Relaxed structures from a DFT study of Ag on Nb's site at the top of the slip by 1/2[1-11] on (110) in Nb (Im-3m)

They can include metastable forms and reference structures, such as a clean host or a free molecule. Learned potentials proposed many of the starting structures, and made any amorphous part.

A guest at one site (AgNb107), relaxed in r2SCAN with the slip held:
108
Lattice="7.6295 -5.3949 0 1.9074 10.7897 0 -1.4305 0 21.1812" pbc="T T T"
Nb 5.723 -4.048 1.075
Nb 4.774 -1.355 1.074
Nb 1.914 -1.349 1.077
Nb 7.624 -1.349 1.085
Nb 3.82 1.344 1.079
Nb 0.957 1.352 1.074
Nb 6.679 1.353 1.094
Nb 2.851 4.046 1.093
Nb 8.585 4.048 1.079
Nb 5.714 4.05 1.081
Nb 1.909 6.745 1.09
Nb 4.765 6.743 1.08
Nb 3.819 -2.7 3.394
Nb 6.684 -2.71 3.437
Nb 0.003 -0.002 3.422
Nb 2.871 -0.004 3.427
Nb 5.729 -0.013 3.432
Nb 1.919 2.71 3.406
Nb 4.764 2.7 3.423
Nb 7.611 2.688 3.405
Nb 0.95 5.399 3.438
Nb 3.806 5.411 3.435
Nb 6.671 5.395 3.427
Nb 2.859 8.102 3.438
Nb 5.719 -4.035 5.738
Nb 1.921 -1.366 5.736
Nb 4.788 -1.36 5.745
Nb 3.831 1.337 5.738
Nb 1 1.354 5.689
Nb 8.537 4.042 5.686
Nb 5.698 4.057 5.742
Nb 4.758 6.75 5.749
Nb 7.634 -1.356 5.771
Nb 6.679 1.37 5.756
Nb 2.85 4.031 5.754
Nb 1.9 6.756 5.771
Ag 0.002 -0.007 7.976
Nb 3.82 -2.699 8.09
Nb 6.7 -2.65 8.115
Nb 2.927 -0.065 8.062
Nb 5.744 0.04 8.112
Nb 1.901 2.615 8.086
Nb 4.766 2.701 8.086
Nb 7.635 2.782 8.083
Nb 0.948 5.401 8.119
Nb 3.786 5.363 8.115
Nb 6.613 5.451 8.068
Nb 2.843 8.044 8.104
Nb 1.413 0.04 10.535
Nb 8.124 5.367 10.537
Nb 5.253 -2.723 10.583
Nb 4.267 0.004 10.59
Nb 7.146 -0.027 10.614
Nb 0.48 2.733 10.622
Nb 3.338 2.729 10.588
Nb 6.21 2.663 10.586
Nb 2.387 5.414 10.615
Nb 5.27 5.387 10.589
Nb 1.426 8.058 10.616
Nb 4.276 8.119 10.578
Nb 6.193 -1.358 12.935
Nb 3.329 -1.345 12.925
Nb -0.486 1.335 12.916
Nb 2.383 1.346 12.92
Nb 5.24 1.346 12.927
Nb 1.435 4.046 12.946
Nb 4.305 4.046 12.927
Nb 7.154 4.048 12.92
Nb 0.478 6.741 12.948
Nb 6.203 6.742 12.927
Nb 3.344 6.753 12.937
Nb 2.385 9.458 12.914
Nb 5.243 -2.699 15.24
Nb 1.427 0.004 15.244
Nb 4.29 0.003 15.242
Nb 0.479 2.696 15.246
Nb 6.201 2.698 15.25
Nb 5.247 5.391 15.244
Nb 8.108 5.394 15.244
Nb 1.432 8.095 15.248
Nb 4.285 8.094 15.239
Nb 7.151 0 15.257
Nb 3.344 2.694 15.251
Nb 2.384 5.394 15.256
Nb 3.34 -1.349 17.581
Nb 6.197 -1.345 17.591
Nb -0.475 1.349 17.588
Nb 2.385 1.349 17.593
Nb 5.246 1.351 17.595
Nb 1.427 4.046 17.596
Nb 4.291 4.043 17.597
Nb 7.151 4.045 17.594
Nb 0.476 6.744 17.6
Nb 3.337 6.743 17.592
Nb 6.2 6.741 17.584
Nb 2.386 9.441 17.585
Nb 5.246 -2.701 19.917
Nb 1.434 -0.001 19.919
Nb 4.289 -0.006 19.93
Nb 7.148 0.003 19.93
Nb 0.476 2.699 19.925
Nb 3.336 2.698 19.929
Nb 6.199 2.699 19.932
Nb 2.381 5.401 19.934
Nb 5.246 5.393 19.923
Nb 8.11 5.394 19.921
Nb 1.434 8.096 19.925
Nb 4.293 8.09 19.92

A guest at one site (AgNb107), relaxed in r2SCAN with the slip held:
108
Lattice="7.6295 -5.3949 0 1.9074 10.7897 0 -1.4305 0 21.1812" pbc="T T T"
Nb 5.73 -4.047 1.095
Nb 7.626 -1.351 1.088
Nb 1.915 -1.347 1.094
Nb 4.769 -1.349 1.054
Nb 0.958 1.348 1.08
Nb 3.806 1.348 1.091
Nb 6.67 1.35 1.087
Nb 5.717 4.048 1.089
Nb 8.576 4.031 1.061
Nb 2.866 4.061 1.059
Nb 1.908 6.743 1.084
Nb 4.773 6.746 1.089
Nb 3.822 -2.695 3.43
Nb 6.686 -2.708 3.421
Nb -0.021 -0.028 3.364
Nb 2.849 0.012 3.423
Nb 5.719 -0.002 3.427
Nb 1.921 2.723 3.363
Nb 4.763 2.698 3.427
Nb 7.636 2.703 3.43
Nb 0.952 5.388 3.423
Nb 3.811 5.39 3.429
Nb 6.682 5.394 3.43
Nb 2.866 8.099 3.427
Nb 5.678 -4.053 5.742
Nb 1.924 -1.379 5.741
Nb 4.767 -1.348 5.737
Nb 7.61 -1.318 5.737
Ag 0.957 1.351 5.734
Nb 3.858 1.357 5.737
Nb 6.682 1.351 5.744
Nb 2.85 4.034 5.748
Nb 8.594 4.056 5.75
Nb 1.908 6.741 5.738
Nb 4.762 6.741 5.747
Nb 5.722 4.047 5.751
Nb 3.82 -2.676 8.07
Nb 6.686 -2.713 8.077
Nb -0.008 -0.054 8.107
Nb 2.85 0.015 8.073
Nb 5.717 -0.019 8.066
Nb 1.917 2.749 8.115
Nb 4.759 2.699 8.091
Nb 7.631 2.687 8.081
Nb 0.952 5.386 8.087
Nb 3.812 5.407 8.085
Nb 6.685 5.395 8.092
Nb 2.864 8.098 8.085
Nb 5.246 -2.688 10.581
Nb 1.425 -0.015 10.574
Nb 4.288 -0.003 10.577
Nb 7.14 0.019 10.581
Nb 0.474 2.71 10.579
Nb 3.343 2.68 10.607
Nb 6.201 2.71 10.586
Nb 2.384 5.374 10.59
Nb 5.25 5.389 10.585
Nb 8.105 5.412 10.603
Nb 1.434 8.101 10.587
Nb 4.301 8.074 10.581
Nb 3.339 -1.352 12.928
Nb 6.193 -1.338 12.93
Nb 2.377 1.339 12.935
Nb -0.475 1.358 12.935
Nb 5.238 1.353 12.934
Nb 1.425 4.047 12.923
Nb 4.292 4.047 12.94
Nb 7.159 4.044 12.936
Nb 0.477 6.745 12.928
Nb 3.343 6.736 12.929
Nb 6.205 6.744 12.936
Nb 2.389 9.436 12.927
Nb 5.244 -2.694 15.249
Nb 1.433 -0.006 15.247
Nb 4.287 0.001 15.249
Nb 7.146 0.009 15.245
Nb 0.473 2.703 15.246
Nb 2.382 5.393 15.246
Nb 8.113 5.394 15.249
Nb 1.435 8.086 15.248
Nb 4.297 8.085 15.246
Nb 3.336 2.699 15.251
Nb 6.199 2.7 15.252
Nb 5.248 5.393 15.253
Nb 3.339 -1.349 17.595
Nb 6.196 -1.345 17.586
Nb -0.476 1.346 17.591
Nb 2.38 1.353 17.586
Nb 5.237 1.35 17.599
Nb 4.288 4.049 17.593
Nb 7.158 4.042 17.595
Nb 1.424 4.05 17.588
Nb 0.477 6.743 17.588
Nb 3.344 6.744 17.598
Nb 6.203 6.74 17.592
Nb 2.391 9.433 17.59
Nb 5.248 -2.7 19.923
Nb 1.434 -0.001 19.921
Nb 4.29 0.002 19.93
Nb 7.144 0.002 19.927
Nb 0.474 2.7 19.916
Nb 3.333 2.7 19.928
Nb 6.198 2.702 19.935
Nb 2.379 5.394 19.932
Nb 5.247 5.396 19.93
Nb 8.11 5.389 19.92
Nb 1.436 8.09 19.931
Nb 4.298 8.09 19.932

A guest at one site (AgNb107), relaxed in r2SCAN with the slip held:
108
Lattice="7.6295 -5.3949 0 1.9074 10.7897 0 -1.4305 0 21.1812" pbc="T T T"
Nb 0.978 1.37 1.031
Nb 8.556 4.021 1.029
Nb 5.735 -4.052 1.079
Nb 4.771 -1.356 1.083
Nb 7.629 -1.356 1.083
Nb 1.899 -1.346 1.082
Nb 3.813 1.338 1.085
Nb 6.679 1.358 1.091
Nb 2.855 4.041 1.091
Nb 5.722 4.056 1.088
Nb 1.906 6.753 1.088
Nb 4.771 6.751 1.085
Nb 3.817 -2.7 3.415
Nb 6.675 -2.654 3.419
Ag -0.001 -0.002 3.403
Nb 2.912 -0.006 3.412
Nb 5.731 0.004 3.426
Nb 1.911 2.69 3.426
Nb 4.767 2.697 3.433
Nb 7.624 2.707 3.427
Nb 0.952 5.397 3.431
Nb 3.804 5.393 3.426
Nb 6.626 5.397 3.416
Nb 2.867 8.051 3.422
Nb 5.73 -4.051 5.725
Nb 4.78 -1.36 5.726
Nb 7.638 -1.36 5.746
Nb 1.904 -1.348 5.728
Nb 3.819 1.337 5.741
Nb 6.677 1.357 5.744
Nb 2.854 4.04 5.745
Nb 5.715 4.058 5.743
Nb 1.898 6.759 5.748
Nb 4.758 6.751 5.727
Nb 0.982 1.368 5.772
Nb 8.561 4.028 5.776
Nb 3.815 -2.699 8.092
Nb 6.688 -2.708 8.073
Nb 0.003 -0.001 8.066
Nb 2.87 -0.027 8.061
Nb 5.731 -0.006 8.088
Nb 1.931 2.68 8.111
Nb 4.769 2.696 8.092
Nb 7.604 2.721 8.109
Nb 0.951 5.397 8.095
Nb 3.807 5.399 8.088
Nb 6.671 5.423 8.063
Nb 2.846 8.099 8.073
Nb 5.246 -2.702 10.576
Nb 1.422 0.014 10.575
Nb 4.277 0.007 10.578
Nb 7.148 -0.006 10.598
Nb 0.468 2.708 10.588
Nb 3.338 2.714 10.598
Nb 6.203 2.677 10.597
Nb 2.386 5.401 10.594
Nb 5.258 5.384 10.579
Nb 8.114 5.384 10.576
Nb 1.441 8.087 10.59
Nb 4.29 8.094 10.573
Nb 3.334 -1.346 12.923
Nb 6.192 -1.347 12.932
Nb -0.481 1.349 12.928
Nb 2.38 1.35 12.93
Nb 5.244 1.35 12.934
Nb 1.428 4.045 12.941
Nb 4.292 4.048 12.933
Nb 7.159 4.043 12.933
Nb 0.481 6.739 12.942
Nb 3.344 6.744 12.928
Nb 6.199 6.742 12.924
Nb 2.388 9.442 12.926
Nb 5.243 -2.693 15.241
Nb 1.43 0.002 15.241
Nb 0.474 2.7 15.249
Nb 3.337 2.699 15.25
Nb 5.249 5.392 15.244
Nb 8.109 5.394 15.244
Nb 1.434 8.087 15.247
Nb 4.292 8.091 15.243
Nb 4.285 0.001 15.251
Nb 7.15 0.002 15.254
Nb 6.203 2.697 15.255
Nb 2.387 5.394 15.259
Nb 3.338 -1.349 17.589
Nb 6.193 -1.348 17.597
Nb -0.476 1.348 17.583
Nb 2.383 1.344 17.595
Nb 5.245 1.356 17.604
Nb 1.426 4.041 17.604
Nb 7.155 4.048 17.589
Nb 4.292 4.052 17.598
Nb 0.479 6.743 17.601
Nb 3.339 6.742 17.593
Nb 6.201 6.745 17.582
Nb 2.386 9.436 17.585
Nb 5.246 -2.703 19.934
Nb 1.43 -0.01 19.934
Nb 4.29 0.001 19.935
Nb 7.149 0.002 19.935
Nb 0.487 2.703 19.908
Nb 3.333 2.698 19.932
Nb 6.186 2.693 19.908
Nb 2.382 5.396 19.938
Nb 5.249 5.403 19.937
Nb 8.111 5.393 19.926
Nb 1.435 8.096 19.938
Nb 4.295 8.091 19.9

A guest at one site (AgNb107), relaxed in r2SCAN with the slip held:
108
Lattice="7.6295 -5.3949 0 1.9074 10.7897 0 -1.4305 0 21.1812" pbc="T T T"
Nb 5.669 -4.044 1.079
Nb 1.921 -1.399 1.08
Nb 4.767 -1.347 1.082
Nb 7.614 -1.3 1.075
Ag 0.954 1.349 1.083
Nb 3.868 1.35 1.077
Nb 6.684 1.358 1.082
Nb 2.856 4.034 1.079
Nb 5.723 4.046 1.079
Nb 8.589 4.056 1.08
Nb 1.908 6.741 1.078
Nb 4.76 6.734 1.082
Nb 3.814 -2.693 3.417
Nb 6.682 -2.704 3.414
Nb 2.852 0.008 3.415
Nb 5.72 -0.005 3.416
Nb 4.768 2.694 3.418
Nb 7.637 2.703 3.417
Nb 0.951 5.386 3.42
Nb 3.809 5.387 3.416
Nb 6.681 5.401 3.421
Nb 2.862 8.097 3.422
Nb -0.019 -0.021 3.46
Nb 1.928 2.72 3.464
Nb 5.725 -4.042 5.729
Nb 7.625 -1.354 5.729
Nb 1.909 -1.344 5.731
Nb 0.951 1.35 5.733
Nb 3.813 1.348 5.725
Nb 6.674 1.348 5.733
Nb 5.725 4.047 5.74
Nb 1.907 6.741 5.739
Nb 4.771 6.742 5.734
Nb 4.766 -1.35 5.762
Nb 8.578 4.037 5.759
Nb 2.869 4.056 5.757
Nb 3.815 -2.695 8.086
Nb 6.679 -2.699 8.087
Nb 0.003 -0.005 8.089
Nb 2.86 0.003 8.083
Nb 5.718 -0.003 8.085
Nb 1.907 2.703 8.087
Nb 4.768 2.697 8.083
Nb 7.63 2.701 8.081
Nb 0.943 5.4 8.082
Nb 3.813 5.391 8.081
Nb 6.679 5.392 8.083
Nb 2.87 8.089 8.081
Nb 5.245 -2.696 10.587
Nb 1.431 -0.002 10.588
Nb 4.288 -0.002 10.588
Nb 7.151 0.003 10.584
Nb 0.475 2.701 10.588
Nb 3.34 2.696 10.587
Nb 6.2 2.7 10.587
Nb 2.386 5.394 10.585
Nb 5.246 5.394 10.586
Nb 8.107 5.396 10.591
Nb 1.431 8.092 10.585
Nb 4.292 8.089 10.584
Nb 3.337 -1.349 12.932
Nb 6.199 -1.347 12.929
Nb -0.477 1.349 12.935
Nb 5.241 1.348 12.935
Nb 2.382 1.351 12.929
Nb 1.43 4.049 12.93
Nb 4.292 4.047 12.93
Nb 7.154 4.043 12.934
Nb 0.476 6.742 12.928
Nb 3.342 6.746 12.935
Nb 6.202 6.742 12.93
Nb 2.384 9.439 12.93
Nb 5.248 -2.699 15.248
Nb 1.431 -0.001 15.246
Nb 4.29 0.001 15.247
Nb 0.477 2.7 15.245
Nb 8.108 5.392 15.249
Nb 4.293 8.091 15.248
Nb 7.147 0.001 15.25
Nb 3.336 2.697 15.25
Nb 6.199 2.702 15.254
Nb 2.382 5.392 15.253
Nb 5.246 5.399 15.251
Nb 1.434 8.09 15.251
Nb 6.196 -1.351 17.604
Nb 3.34 -1.349 17.566
Nb -0.473 1.346 17.601
Nb 2.379 1.343 17.605
Nb 5.239 1.351 17.597
Nb 4.288 4.048 17.593
Nb 7.144 4.035 17.574
Nb 1.437 4.056 17.572
Nb 0.474 6.743 17.592
Nb 3.341 6.745 17.596
Nb 6.206 6.748 17.605
Nb 2.391 9.443 17.603
Nb 5.252 -2.701 19.932
Nb 1.425 0.003 19.935
Nb 4.29 -0.004 19.932
Nb 7.15 -0.006 19.924
Nb 0.495 2.717 19.883
Nb 3.333 2.691 19.927
Nb 6.203 2.705 19.931
Nb 2.38 5.389 19.93
Nb 5.25 5.401 19.928
Nb 8.087 5.371 19.882
Nb 1.433 8.099 19.925
Nb 4.294 8.098 19.934

A guest at one site (AgNb107), relaxed in r2SCAN with the slip held:
108
Lattice="7.6295 -5.3949 0 1.9074 10.7897 0 -1.4305 0 21.1812" pbc="T T T"
Nb 5.725 -4.04 1.075
Nb 1.89 -1.37 1.12
Nb 7.625 -1.356 1.072
Nb 4.761 -1.345 1.073
Nb 0.963 1.346 1.07
Nb 6.672 1.343 1.078
Nb 3.837 1.37 1.124
Nb 2.858 4.042 1.077
Nb 5.715 4.037 1.075
Nb 8.585 4.051 1.078
Nb 1.912 6.752 1.076
Nb 4.77 6.75 1.08
Nb 3.815 -2.693 3.412
Nb 6.677 -2.699 3.446
Nb 0.006 0.003 3.41
Nb 2.86 0 3.415
Nb 5.717 -0.003 3.409
Nb 1.906 2.694 3.41
Nb 4.774 2.706 3.438
Nb 7.631 2.696 3.422
Nb 0.951 5.394 3.417
Nb 3.814 5.395 3.42
Nb 6.679 5.394 3.418
Nb 2.855 8.086 3.438
Nb 5.722 -4.047 5.741
Nb 1.908 -1.349 5.744
Nb 4.768 -1.348 5.74
Nb 7.629 -1.349 5.738
Nb 0.953 1.349 5.74
Nb 3.814 1.348 5.743
Nb 6.675 1.345 5.738
Nb 2.858 4.047 5.736
Nb 5.721 4.043 5.734
Nb 8.583 4.048 5.739
Nb 1.91 6.747 5.735
Nb 4.775 6.745 5.738
Nb 3.815 -2.698 8.087
Nb 6.677 -2.699 8.083
Nb 0.002 -0.002 8.086
Nb 2.861 0.003 8.085
Nb 5.722 0.002 8.085
Nb 1.907 2.7 8.085
Nb 4.767 2.696 8.084
Nb 7.629 2.696 8.088
Nb 0.952 5.393 8.081
Nb 3.816 5.395 8.086
Nb 6.677 5.395 8.083
Nb 2.86 8.093 8.084
Nb 5.244 -2.696 10.588
Nb 1.431 -0.003 10.586
Nb 4.29 0.002 10.585
Nb 7.151 0 10.588
Nb 0.477 2.698 10.584
Nb 3.339 2.697 10.587
Nb 6.2 2.699 10.583
Nb 2.383 5.395 10.584
Nb 5.247 5.397 10.59
Nb 8.106 5.393 10.586
Nb 1.432 8.093 10.587
Nb 4.291 8.089 10.586
Nb 3.339 -1.349 12.931
Nb 6.199 -1.348 12.93
Nb -0.476 1.348 12.931
Nb 2.384 1.349 12.927
Nb 5.245 1.347 12.932
Nb 1.424 4.045 12.933
Nb 4.289 4.043 12.936
Nb 7.153 4.05 12.933
Nb 0.478 6.747 12.937
Nb 3.341 6.742 12.935
Nb 6.2 6.744 12.933
Nb 2.385 9.441 12.928
Nb 5.245 -2.696 15.225
Nb 3.344 2.703 15.233
Nb 6.197 2.699 15.249
Nb 1.425 8.084 15.233
Nb 1.432 0 15.256
Nb 4.286 -0.003 15.261
Nb 7.149 0 15.253
Nb 0.477 2.693 15.259
Nb 2.384 5.395 15.251
Nb 5.248 5.396 15.254
Nb 8.112 5.397 15.262
Nb 4.293 8.096 15.26
Nb 2.362 9.42 17.547
Nb 6.196 -1.355 17.596
Nb 3.329 -1.346 17.601
Nb -0.469 1.345 17.598
Nb 5.244 1.344 17.592
Nb 2.402 1.37 17.551
Nb 1.428 4.039 17.59
Nb 4.287 4.038 17.595
Nb 7.156 4.052 17.593
Nb 3.341 6.748 17.594
Nb 0.484 6.753 17.596
Nb 6.203 6.75 17.599
Nb 5.245 -2.697 19.926
Ag 1.431 0 19.926
Nb 4.345 0.001 19.925
Nb 7.16 0.007 19.924
Nb 0.465 2.748 19.926
Nb 3.333 2.687 19.925
Nb 6.199 2.697 19.926
Nb 2.384 5.395 19.926
Nb 5.237 5.388 19.928
Nb 8.053 5.394 19.927
Nb 4.304 8.042 19.926
Nb 1.436 8.103 19.927
